Relaxed structures from a DFT study of these cases:
- triethylaluminium adsorbed on a full inhibitor layer of (dimethylamino)trimethylsilane (bound by SiMe3(NMe2) + H* → SiC3H9* + C2H7N; 2.8 per nm²) on amorphous SiO2 with 4.1 OH per nm²
- the reaction O-H* + AlEt3 → O-AlEt2* + C2H6 (AlEt3 = triethylaluminium) at a full inhibitor layer of (dimethylamino)trimethylsilane (bound by SiMe3(NMe2) + H* → SiC3H9* + C2H7N; 2.8 per nm²) on amorphous SiO2 with 4.1 OH per nm²
- the reaction O-[C3H9Si]* + AlEt3 → O-AlEt2* + [C3H9Si]Et (AlEt3 = triethylaluminium) at a full inhibitor layer of (dimethylamino)trimethylsilane (bound by SiMe3(NMe2) + H* → SiC3H9* + C2H7N; 2.8 per nm²) on amorphous SiO2 with 4.1 OH per nm²
- triethylaluminium adsorbed on a full inhibitor layer of (dimethylamino)trimethylsilane (bound by SiMe3(NMe2) + H* → SiC3H9* + C2H7N; 2.8 per nm²), less one molecule per cell, on amorphous SiO2 with 4.1 OH per nm²
- the reaction O-H* + AlEt3 → O-AlEt2* + C2H6 (AlEt3 = triethylaluminium) at a full inhibitor layer of (dimethylamino)trimethylsilane (bound by SiMe3(NMe2) + H* → SiC3H9* + C2H7N; 2.8 per nm²), less one molecule per cell, on amorphous SiO2 with 4.1 OH per nm²
- the reaction O-[C3H9Si]* + AlEt3 → O-AlEt2* + [C3H9Si]Et (AlEt3 = triethylaluminium) at a full inhibitor layer of (dimethylamino)trimethylsilane (bound by SiMe3(NMe2) + H* → SiC3H9* + C2H7N; 2.8 per nm²), less one molecule per cell, on amorphous SiO2 with 4.1 OH per nm²

They can include metastable forms and reference structures, such as a clean host or a free molecule. Learned potentials proposed many of the starting structures, and made any amorphous part.

A slab (AlC16H53O60Si33), relaxed in r2SCAN+rVV10 with the first 34 atoms held:
163
Lattice="12.0481 0 0 -0.1842 12.0409 0 0 0 30" pbc="T T F"
H 6.495 8.504 6
H 1.397 2.37 6.221
H 5.891 4.253 6.189
H 11.44 11.547 6.235
O 0.269 11.591 6.618
O 0.771 2.226 6.933
O 8.161 3.645 7.092
H 10.633 4.226 7.212
Si 6.606 3.958 7.436
Si 6.571 8.685 7.449
Si 0.771 0.764 7.654
O 7.192 10.182 7.744
H 2.94 4.14 7.884
Si 9.444 3.98 8.027
O 5.941 2.668 8.148
O 7.549 7.546 8.092
O 5.076 8.57 8.086
O 2.237 0.405 8.21
O 6.488 5.182 8.481
O 9.145 0.083 8.704
O 11.695 0.874 8.784
O 9.067 5.368 8.81
O 3.884 10.753 8.875
O 9.703 2.679 8.951
Si 7.654 6.183 8.968
Si 7.948 10.878 9.001
Si 3.326 0.06 9.346
Si 10.2 1.178 9.301
Si 4.285 9.267 9.312
O 8.806 9.659 9.647
O 2.968 8.441 9.835
O 6.863 11.426 10.101
O 5.329 9.28 10.562
O 2.308 11.819 10.685
Si 3.029 4.309 9.326
O 3.073 5.904 9.453
O 4.474 1.157 9.66
Si 5.363 2.507 9.66
O 4.382 3.733 9.997
O 1.8 3.645 10.146
O 7.294 6.445 10.514
Si 2.863 7.02 10.571
O 6.543 2.604 10.778
O 10.323 1.103 10.91
O 1.405 6.764 11.238
Si 9.204 9.466 11.212
O 11.732 3.279 11.522
O 10.662 10.054 11.504
O 4.128 7.046 11.6
Si 1.298 3.343 11.658
O 9.023 7.945 11.699
Si 7.111 11.452 11.718
O 9.035 3.162 11.784
Si 10.462 2.372 11.926
Si 7.683 7.056 11.948
Si 4.978 8.408 11.924
Si 7.6 2.428 11.989
Si 1.964 0.322 12.106
O 7.903 0.845 12.11
O 8.188 10.338 12.101
O 1.98 1.955 12.186
O 0.251 11.931 12.3
O 6.426 7.967 12.505
O 1.69 4.592 12.651
Si 1.142 6.136 12.717
Si 11.368 10.719 12.796
O 5.905 11.163 12.762
O 4.004 9.261 12.897
O 7.985 5.924 13.043
O 2.659 11.601 13.232
O 11.675 6.129 13.294
O 0.266 9.512 13.313
O 10.756 1.906 13.436
O 7.054 2.816 13.469
O 1.889 7.238 13.668
H 4.412 2.438 13.823
Si 3.32 10.299 13.94
O 10.325 11.377 13.881
Si 1.107 8.541 14.298
Si 5.946 11.181 14.406
Si 10.315 0.834 14.563
Si 8.259 6.165 14.649
H 5.287 5.174 14.687
H 6.848 7.89 14.654
Si 7.325 1.937 14.816
C 4.027 2.26 14.829
H 3.007 2.662 14.846
Si 11.214 6.576 14.815
O 9.671 6.978 14.75
O 6.382 0.65 14.854
O 2.267 9.499 14.884
O 4.454 10.849 14.926
H 3.972 1.193 15.007
O 8.815 1.34 14.989
O 6.943 10.139 15.125
O 7.068 7.126 15.2
H 3.665 5.075 15.343
O 0.005 7.906 15.28
O 8.371 4.829 15.484
C 4.723 4.976 15.603
H 2.045 0.186 15.699
O 11.207 0.901 15.887
O 11.597 5.451 15.89
H 11.172 10.004 16.037
O 6.699 2.863 16.053
Si 4.976 3.212 16.106
H 4.977 5.743 16.327
H 2.412 6.561 16.308
H 9.226 8.917 16.494
H 5.114 8.156 16.567
C 1.821 0.41 16.744
Si 6.943 9.821 16.795
H 2.123 1.436 16.938
H 1.671 3.524 16.851
Al 7.851 4.156 17.015
C 11.557 10.329 17.001
Si 0.02 0.112 17.075
C 8.442 8.825 17.244
H 0.428 9.771 17.191
Si 0.377 5.518 17.336
C 1.89 6.613 17.265
H 8.196 7.77 17.336
C 5.357 8.961 17.263
H 4.514 9.653 17.291
H 9.443 2.165 17.4
H 0.043 3.102 17.362
H 2.252 11.789 17.359
H 7.926 12.029 17.384
H 6.349 0.055 17.482
H 6.559 6.288 17.487
H 1.642 7.659 17.451
C 0.888 3.757 17.577
C 7.035 11.464 17.672
C 4.519 2.71 17.836
H 10.832 10.029 17.756
H 4.326 1.635 17.869
C 9.041 2.966 18.028
H 2.602 6.299 18.035
C 6.802 5.434 18.126
H 3.616 3.22 18.174
H 8.836 9.17 18.204
H 10.905 7.161 18.348
H 5.465 8.51 18.255
H 9.924 3.508 18.384
H 5.828 5.039 18.436
H 5.314 2.934 18.547
H 1.267 3.531 18.576
C 11.294 6.183 18.651
C 11.533 0.666 18.767
H 10.444 5.53 18.848
H 7.09 11.296 18.751
H 10.492 0.38 18.936
H 7.418 1.802 18.928
H 11.625 1.729 18.973
H 8.469 6.447 19.134
C 8.302 2.366 19.235
C 7.523 5.961 19.378
H 0.091 0.121 19.499
H 11.834 6.322 19.592
H 8.923 1.68 19.82
H 7.957 3.141 19.923
H 6.92 6.702 19.914
H 7.755 5.168 20.091

A slab (C12H44O60Si33), relaxed in r2SCAN+rVV10 with the first 34 atoms held:
149
Lattice="12.0481 0 0 -0.1842 12.0409 0 0 0 27.5" pbc="T T F"
H 6.495 8.504 6
H 1.397 2.37 6.221
H 5.891 4.253 6.189
H 11.44 11.547 6.235
O 0.269 11.591 6.618
O 0.771 2.226 6.933
O 8.161 3.645 7.092
H 10.633 4.226 7.212
Si 6.606 3.958 7.436
Si 6.571 8.685 7.449
Si 0.771 0.764 7.654
O 7.192 10.182 7.743
H 2.94 4.14 7.884
Si 9.444 3.98 8.027
O 5.941 2.668 8.148
O 7.549 7.546 8.092
O 5.076 8.57 8.086
O 2.237 0.405 8.21
O 6.488 5.182 8.481
O 9.145 0.083 8.704
O 11.695 0.874 8.784
O 9.067 5.368 8.81
O 3.884 10.753 8.875
O 9.703 2.679 8.951
Si 7.654 6.183 8.968
Si 7.948 10.878 9
Si 3.326 0.06 9.347
Si 10.2 1.178 9.301
Si 4.285 9.267 9.312
O 8.806 9.659 9.647
O 2.968 8.441 9.835
O 6.863 11.426 10.101
O 5.329 9.28 10.562
O 2.308 11.819 10.685
Si 3.005 4.304 9.332
O 2.997 5.898 9.481
O 4.469 1.165 9.663
Si 5.356 2.52 9.659
O 4.374 3.749 9.987
O 1.794 3.604 10.155
O 7.305 6.455 10.519
Si 2.841 7.028 10.594
O 6.541 2.645 10.767
O 10.344 1.102 10.906
Si 9.219 9.486 11.206
O 1.409 6.787 11.328
O 10.704 10.027 11.454
O 11.751 3.271 11.588
O 4.135 7.042 11.591
Si 1.32 3.326 11.682
O 9.027 7.971 11.704
Si 7.121 11.48 11.716
O 9.055 3.185 11.751
Si 10.46 2.365 11.929
Si 7.697 7.078 11.946
Si 4.985 8.401 11.918
Si 7.611 2.467 11.969
Si 2.004 0.309 12.125
O 7.91 0.883 12.064
O 8.209 10.372 12.09
O 1.999 1.94 12.217
O 0.308 11.872 12.35
O 6.423 7.952 12.527
O 1.75 4.575 12.657
Si 1.206 6.111 12.804
Si 11.409 10.645 12.77
O 5.916 11.23 12.772
O 4.015 9.263 12.878
O 8.044 5.96 13.044
O 2.749 11.634 13.245
O 0.277 9.413 13.291
O 10.691 1.843 13.43
O 7.095 2.871 13.452
O 11.782 6.05 13.489
O 1.962 7.219 13.742
O 10.315 11.27 13.808
Si 3.372 10.305 13.939
Si 1.158 8.53 14.324
Si 5.928 11.337 14.415
Si 10.216 0.706 14.476
Si 8.399 6.131 14.629
H 4.283 3.44 14.737
O 6.098 0.859 14.807
O 8.675 1.103 14.827
Si 7.289 1.941 14.784
H 5.211 4.945 14.773
O 9.751 7.022 14.78
H 6.665 7.51 14.774
O 2.295 9.529 14.868
Si 11.291 6.593 14.967
O 4.518 10.77 14.954
O 7.102 10.511 15.125
O 7.148 6.894 15.336
C 4.647 4.24 15.388
O 8.767 4.761 15.365
O 0.099 7.934 15.383
H 8.103 4.138 15.71
O 11.041 0.748 15.83
H 3.774 4.769 15.782
H 1.893 1.933 16.109
O 7.077 2.886 16.083
O 11.557 5.537 16.146
H 9.866 10.312 16.3
H 9.277 8.659 16.403
H 1.543 11.164 16.439
H 0.599 3.074 16.475
Si 5.689 3.567 16.774
C 9.184 9.651 16.84
Si 7.452 10.286 16.753
C 1.141 2.206 16.856
H 6.195 8.151 17.047
Si -0.005 0.764 17.132
H 4.43 1.445 17.12
H 0.145 10.352 17.145
C 0.789 11.23 17.223
H 8.25 0.596 17.348
H 6.862 5.661 17.417
H 2.154 6.598 17.419
H 5.193 9.562 17.428
H 2.16 4.832 17.522
C 6.197 9.138 17.508
H 6.519 0.303 17.555
C 4.765 2.278 17.742
C 7.326 11.904 17.668
H 1.671 2.497 17.764
Si 11.914 5.737 17.765
C 6.305 4.878 17.934
C 1.721 5.739 17.941
H 11.587 8.207 17.903
H 9.515 9.603 17.88
H 3.88 2.745 18.181
H 1.312 11.171 18.182
H 10.072 4.23 18.343
H 5.459 5.355 18.437
H 10.123 7.332 18.363
C 11.213 7.328 18.426
H 10.202 1.628 18.587
H 5.369 1.885 18.562
H 11.611 3.405 18.593
H 6.419 9.008 18.571
C 10.969 0.858 18.652
H 6.947 4.441 18.703
C 11.098 4.356 18.7
H 7.48 11.718 18.735
H 10.283 11.936 18.783
H 2.016 5.806 18.991
H 11.481 7.419 19.483
H 11.563 1.045 19.551
H 11.056 4.595 19.766

A slab (AlC18H59O60Si33), relaxed in r2SCAN+rVV10 with the first 34 atoms held:
171
Lattice="12.0481 0 0 -0.1842 12.0409 0 0 0 30" pbc="T T F"
H 6.495 8.504 6
H 1.397 2.37 6.221
H 5.891 4.253 6.189
H 11.44 11.547 6.236
O 0.269 11.591 6.618
O 0.771 2.226 6.933
O 8.161 3.645 7.092
H 10.633 4.226 7.212
Si 6.606 3.958 7.436
Si 6.571 8.685 7.449
Si 0.771 0.764 7.654
O 7.192 10.182 7.744
H 2.94 4.14 7.884
Si 9.444 3.98 8.027
O 5.941 2.668 8.148
O 7.549 7.546 8.092
O 5.076 8.57 8.086
O 2.237 0.405 8.21
O 6.488 5.182 8.481
O 9.145 0.083 8.704
O 11.695 0.874 8.784
O 9.067 5.368 8.81
O 3.884 10.753 8.875
O 9.703 2.679 8.951
Si 7.654 6.183 8.968
Si 7.948 10.878 9.001
Si 3.326 0.06 9.346
Si 10.2 1.178 9.301
Si 4.285 9.267 9.312
O 8.806 9.659 9.647
O 2.968 8.441 9.835
O 6.863 11.426 10.101
O 5.329 9.28 10.562
O 2.308 11.819 10.685
Si 3.022 4.307 9.329
O 3.024 5.902 9.472
O 4.467 1.166 9.661
Si 5.356 2.516 9.653
O 4.39 3.753 9.987
O 1.82 3.599 10.151
O 7.3 6.416 10.527
Si 2.839 7.026 10.587
O 6.554 2.625 10.743
O 10.346 1.1 10.905
Si 9.21 9.476 11.215
O 1.393 6.775 11.285
O 11.754 3.284 11.521
O 10.684 10.014 11.53
O 4.121 7.05 11.6
O 9.061 3.2 11.705
Si 1.319 3.326 11.669
O 9.008 7.952 11.691
Si 7.122 11.484 11.72
Si 10.47 2.388 11.895
Si 7.63 2.464 11.932
Si 7.664 7.08 11.94
Si 4.968 8.412 11.919
Si 1.995 0.297 12.13
O 7.932 0.882 12.061
O 8.191 10.357 12.095
O 1.978 1.932 12.216
O 0.304 11.85 12.356
O 6.419 7.988 12.492
O 1.717 4.58 12.647
Si 1.168 6.12 12.769
Si 11.383 10.662 12.841
O 5.928 11.261 12.796
O 4.022 9.281 12.889
O 7.953 6.007 13.12
O 2.736 11.616 13.25
O 10.711 1.92 13.408
O 7.112 2.899 13.401
O 11.73 6.088 13.42
O 0.212 9.435 13.431
O 1.938 7.223 13.694
O 10.312 11.364 13.858
Si 3.367 10.298 13.966
H 4.234 3.105 14.441
H 4.959 4.715 14.363
Si 1.146 8.493 14.372
Si 5.937 11.371 14.44
Si 10.261 0.82 14.503
Si 8.285 6.465 14.646
O 9.718 7.197 14.676
O 6.142 0.897 14.826
Si 7.301 2.012 14.759
O 8.717 1.234 14.859
Si 11.211 6.575 14.915
H 6.947 8.256 14.859
O 2.317 9.474 14.886
C 4.455 4.004 15.024
O 4.522 10.801 14.961
O 7.113 10.548 15.167
H 3.503 4.451 15.322
O 7.12 7.394 15.257
O 0.129 7.805 15.423
H 2.081 0.174 15.603
H 7.822 4.378 15.702
O 8.444 5.166 15.653
O 11.117 0.941 15.832
O 7.005 3.071 15.962
O 11.128 5.419 15.992
H 9.57 9.074 16.119
H 1.776 2.846 16.258
Si 5.48 3.62 16.527
H 10.011 10.749 16.454
H 1.067 10.911 16.473
H 0.209 3.546 16.637
C 1.429 11.936 16.55
H 3.11 6.677 16.733
H 1.496 5.938 16.756
C 9.376 9.922 16.774
Si 7.603 10.451 16.788
H 6.071 6.002 16.911
Si 0.251 1.069 16.99
H 4.528 1.38 17.004
C 0.935 2.799 16.956
Al 9.766 5.181 17.109
H 9.776 2.627 17.242
H 8.409 0.778 17.31
C 2.397 6.117 17.345
H 6.394 8.306 17.282
H 2.21 11.946 17.316
C 5.87 5.129 17.534
H 6.68 0.505 17.58
C 4.697 2.299 17.569
H 2.835 5.141 17.565
H 8.658 7.425 17.586
H 5.416 9.734 17.649
C 7.669 0.054 17.652
C 6.427 9.316 17.684
H 9.682 9.643 17.785
H 3.723 2.658 17.914
H 1.305 3.098 17.94
H 0.385 8.655 17.941
C 9.742 3.431 17.988
H 2.025 9.298 17.989
C 9.386 6.819 18.137
H 10.309 7.414 18.109
H 6.736 4.962 18.178
H 5.027 5.376 18.18
H 5.295 2.067 18.453
H 10.725 3.387 18.48
C 11.571 0.538 18.619
H 7.693 2.96 18.575
C 1.29 8.714 18.55
H 11.277 11.492 18.639
H 6.721 9.251 18.735
H 7.677 11.916 18.715
H 10.597 0.985 18.815
Si 1.976 7.015 18.934
C 8.668 3.122 19.037
H 11.902 5.809 19.217
H 0.19 0.815 19.441
H 4.317 7.711 19.408
H 1.055 9.27 19.462
H 8.891 2.214 19.608
C 8.919 6.707 19.594
H 7.923 6.262 19.667
H 8.557 3.932 19.76
C 0.714 5.985 19.875
C 3.526 7.211 19.974
H 1.152 4.996 20.059
H 8.863 7.683 20.089
H 9.589 6.086 20.194
H 3.916 6.244 20.303
H 3.335 7.809 20.868
H 11.791 7.559 21.025
C 0.246 6.605 21.194
H 11.592 5.959 21.725
H 1.087 6.792 21.866

A slab (AlC13H45O60Si32), relaxed in r2SCAN+rVV10 with the first 34 atoms held:
151
Lattice="12.0481 0 0 -0.1842 12.0409 0 0 0 30" pbc="T T F"
H 6.495 8.504 6
H 1.397 2.37 6.221
H 5.891 4.253 6.189
H 11.44 11.547 6.235
O 0.269 11.591 6.618
O 0.771 2.226 6.933
O 8.161 3.645 7.092
H 10.633 4.226 7.212
Si 6.606 3.958 7.436
Si 6.571 8.685 7.449
Si 0.771 0.764 7.654
O 7.192 10.182 7.744
H 2.94 4.14 7.884
Si 9.444 3.98 8.027
O 5.941 2.668 8.148
O 7.549 7.546 8.092
O 5.076 8.57 8.086
O 2.237 0.405 8.21
O 6.488 5.182 8.481
O 9.145 0.083 8.704
O 11.695 0.874 8.784
O 9.067 5.368 8.81
O 3.884 10.753 8.875
O 9.703 2.679 8.951
Si 7.654 6.183 8.968
Si 7.948 10.878 9.001
Si 3.326 0.06 9.346
Si 10.2 1.178 9.301
Si 4.285 9.267 9.312
O 8.806 9.659 9.647
O 2.968 8.441 9.835
O 6.863 11.426 10.101
O 5.329 9.28 10.562
O 2.308 11.819 10.685
Si 3.021 4.305 9.329
O 3.023 5.9 9.472
O 4.467 1.165 9.661
Si 5.357 2.515 9.653
O 4.389 3.752 9.988
O 1.818 3.596 10.149
O 7.301 6.416 10.527
Si 2.838 7.025 10.586
O 6.556 2.624 10.74
O 10.349 1.101 10.906
Si 9.211 9.477 11.214
O 1.392 6.773 11.283
O 11.754 3.285 11.528
O 10.684 10.016 11.528
O 4.121 7.048 11.598
O 9.062 3.197 11.712
Si 1.32 3.325 11.669
O 9.01 7.952 11.69
Si 7.122 11.483 11.72
Si 10.471 2.386 11.9
Si 7.629 2.462 11.932
Si 7.668 7.079 11.939
Si 4.969 8.41 11.918
Si 1.995 0.294 12.132
O 7.932 0.881 12.063
O 8.189 10.354 12.094
O 1.975 1.929 12.216
O 0.308 11.839 12.368
O 6.419 7.983 12.494
O 1.726 4.58 12.642
Si 1.173 6.119 12.768
Si 11.375 10.658 12.847
O 5.926 11.26 12.793
O 4.025 9.28 12.887
O 7.966 6.007 13.116
O 2.743 11.621 13.251
O 10.711 1.915 13.414
O 7.102 2.901 13.398
O 11.744 6.076 13.433
O 0.187 9.424 13.448
O 1.942 7.229 13.686
O 10.295 11.364 13.851
Si 3.37 10.298 13.963
H 4.833 4.607 14.322
H 4.141 2.985 14.443
Si 1.145 8.491 14.374
Si 5.939 11.367 14.438
Si 10.249 0.816 14.506
Si 8.3 6.459 14.643
O 9.737 7.181 14.686
O 6.139 0.893 14.825
Si 7.288 2.019 14.759
H 6.939 8.235 14.832
O 8.71 1.252 14.866
Si 11.231 6.561 14.933
O 2.312 9.482 14.876
C 4.358 3.897 15.005
O 4.524 10.796 14.961
O 7.117 10.546 15.159
H 3.403 4.33 15.315
O 7.137 7.39 15.253
O 0.156 7.786 15.44
O 8.44 5.154 15.647
H 2.027 0.004 15.7
H 7.793 4.388 15.704
O 11.103 0.91 15.839
O 6.962 3.081 15.954
O 11.142 5.404 16.007
H 9.548 9.031 16.121
H 1.757 2.73 16.222
H 10.009 10.702 16.437
Si 5.413 3.575 16.503
H 0.981 10.803 16.625
H 0.229 3.487 16.657
C 1.361 11.825 16.655
H 6.001 5.966 16.828
C 9.366 9.886 16.77
Si 7.596 10.428 16.781
Si 0.209 1.014 17.026
H 4.54 1.314 17.028
C 0.945 2.722 16.956
Al 9.763 5.144 17.09
H 9.697 2.575 17.227
H 8.376 0.766 17.311
H 6.423 8.27 17.282
H 2.137 11.861 17.426
C 5.687 5.136 17.464
H 6.654 0.458 17.581
C 4.69 2.246 17.577
H 5.401 9.68 17.597
C 7.653 0.027 17.652
H 8.806 7.472 17.662
C 6.42 9.288 17.665
H 9.678 9.615 17.781
H 3.713 2.582 17.933
H 1.367 3.018 17.92
H 4.744 5.428 17.934
C 9.716 3.392 17.956
C 9.325 6.688 18.223
H 11.282 7.667 18.199
H 6.426 5.016 18.258
H 10.701 3.309 18.437
H 5.311 2.045 18.452
H 7.648 3.071 18.579
C 11.482 0.535 18.65
H 6.689 9.249 18.724
H 11.167 11.492 18.691
H 7.662 11.89 18.715
H 10.514 1.003 18.819
C 10.558 7.283 18.922
C 8.64 3.173 19.025
H 8.599 6.368 18.982
H 0.091 0.816 19.478
H 11.081 6.532 19.523
H 8.807 2.265 19.616
H 10.309 8.107 19.602
H 8.594 4.006 19.731

A slab (AlC15H51O60Si32), relaxed in r2SCAN+rVV10 with the first 34 atoms held:
159
Lattice="12.0481 0 0 -0.1842 12.0409 0 0 0 30" pbc="T T F"
H 6.495 8.504 6
H 1.397 2.37 6.221
H 5.891 4.253 6.189
H 11.44 11.547 6.235
O 0.269 11.591 6.618
O 0.771 2.226 6.933
O 8.161 3.645 7.092
H 10.633 4.226 7.212
Si 6.606 3.958 7.436
Si 6.571 8.685 7.449
Si 0.771 0.764 7.654
O 7.192 10.182 7.744
H 2.94 4.14 7.884
Si 9.444 3.98 8.027
O 5.941 2.668 8.148
O 7.549 7.546 8.092
O 5.076 8.57 8.086
O 2.237 0.405 8.21
O 6.488 5.182 8.481
O 9.145 0.083 8.704
O 11.695 0.874 8.784
O 9.067 5.368 8.81
O 3.884 10.753 8.875
O 9.703 2.679 8.951
Si 7.654 6.183 8.968
Si 7.948 10.878 9.001
Si 3.326 0.06 9.346
Si 10.2 1.178 9.301
Si 4.285 9.267 9.312
O 8.806 9.659 9.647
O 2.968 8.441 9.835
O 6.863 11.426 10.101
O 5.329 9.28 10.562
O 2.308 11.819 10.685
Si 3.009 4.305 9.333
O 3 5.9 9.485
O 4.469 1.166 9.663
Si 5.359 2.52 9.659
O 4.378 3.75 9.986
O 1.801 3.607 10.159
O 7.288 6.452 10.514
Si 2.84 7.03 10.597
O 6.549 2.646 10.762
O 10.352 1.097 10.906
Si 9.219 9.48 11.207
O 1.406 6.786 11.331
O 10.707 10.005 11.47
O 11.749 3.277 11.576
O 4.129 7.049 11.599
O 9.067 3.183 11.748
Si 1.316 3.326 11.682
O 9.014 7.96 11.696
Si 7.126 11.482 11.718
Si 10.47 2.359 11.929
Si 7.673 7.083 11.936
Si 4.977 8.411 11.921
Si 7.62 2.467 11.961
Si 2.007 0.305 12.13
O 7.921 0.884 12.053
O 8.212 10.369 12.088
O 1.986 1.936 12.216
O 0.321 11.843 12.358
O 6.417 7.968 12.524
O 1.733 4.575 12.665
Si 1.206 6.114 12.808
Si 11.409 10.63 12.787
O 5.932 11.241 12.789
O 4.015 9.278 12.88
O 7.987 5.958 13.043
O 2.765 11.649 13.249
O 0.254 9.389 13.328
O 10.721 1.843 13.429
O 7.114 2.881 13.441
O 11.771 6.061 13.494
O 1.967 7.216 13.743
O 10.319 11.274 13.814
Si 3.387 10.322 13.948
Si 1.179 8.526 14.342
Si 5.952 11.352 14.436
Si 10.24 0.712 14.487
H 4.381 3.394 14.595
H 5.276 4.918 14.643
Si 8.345 6.22 14.609
O 9.694 7.132 14.662
O 6.126 0.878 14.82
O 8.7 1.128 14.812
Si 7.315 1.963 14.783
H 6.633 7.623 14.824
Si 11.216 6.687 14.905
O 2.305 9.537 14.865
O 4.536 10.784 14.959
O 7.126 10.529 15.149
C 4.7 4.213 15.247
O 7.109 6.963 15.339
O 8.778 4.888 15.412
O 0.121 7.898 15.4
H 3.802 4.726 15.601
H 8.135 4.21 15.727
O 11.048 0.752 15.847
H 1.665 2.343 15.849
O 7.13 2.949 16.056
H 10.415 5.104 16.22
H 1.951 5.504 16.234
O 11.248 5.625 16.176
H 9.885 10.076 16.221
H 1.756 11.537 16.202
H 0.336 3.299 16.512
H 9.179 8.511 16.623
C 1.019 2.475 16.724
Si 5.678 3.582 16.696
H 3.824 6.997 16.772
Si 7.491 10.316 16.783
C 9.179 9.568 16.883
H 4.48 1.412 16.954
H 0.559 10.543 17.043
Si 0.097 0.901 17.077
H 2.385 7.964 17.087
H 6.127 8.256 17.133
C 1.083 11.503 17.058
H 8.476 0.581 17.327
C 2.038 5.805 17.29
H 6.727 5.723 17.404
C 2.918 7.057 17.388
H 6.726 0.441 17.547
H 5.188 9.717 17.464
C 4.752 2.249 17.599
H 1.649 2.783 17.559
C 6.175 9.256 17.561
H 9.819 3.688 17.676
C 7.492 11.96 17.66
H 2.556 4.96 17.763
C 6.191 4.905 17.886
H 11.727 8.5 17.882
H 9.56 9.653 17.903
H 3.828 2.684 17.989
Al 0.167 5.936 17.958
H 1.704 11.517 17.959
H 5.302 5.331 18.358
H 3.248 7.229 18.416
H 5.316 1.869 18.453
H 9.324 5.161 18.506
C 9.893 4.232 18.626
C 11.616 7.701 18.621
H 6.383 9.145 18.629
C 11.194 0.867 18.672
H 10.414 1.625 18.725
H 6.824 4.49 18.674
H 7.637 11.78 18.73
H 10.541 7.655 18.844
H 10.539 11.928 18.786
C 11.352 4.501 19.022
H 11.903 3.558 19.056
H 9.346 3.627 19.359
H 11.862 1.012 19.524
H 1.392 8.217 19.713
C 0.323 8.09 19.903
H 11.362 4.876 20.055
H -0.035 9.029 20.341
H 0.227 7.326 20.681
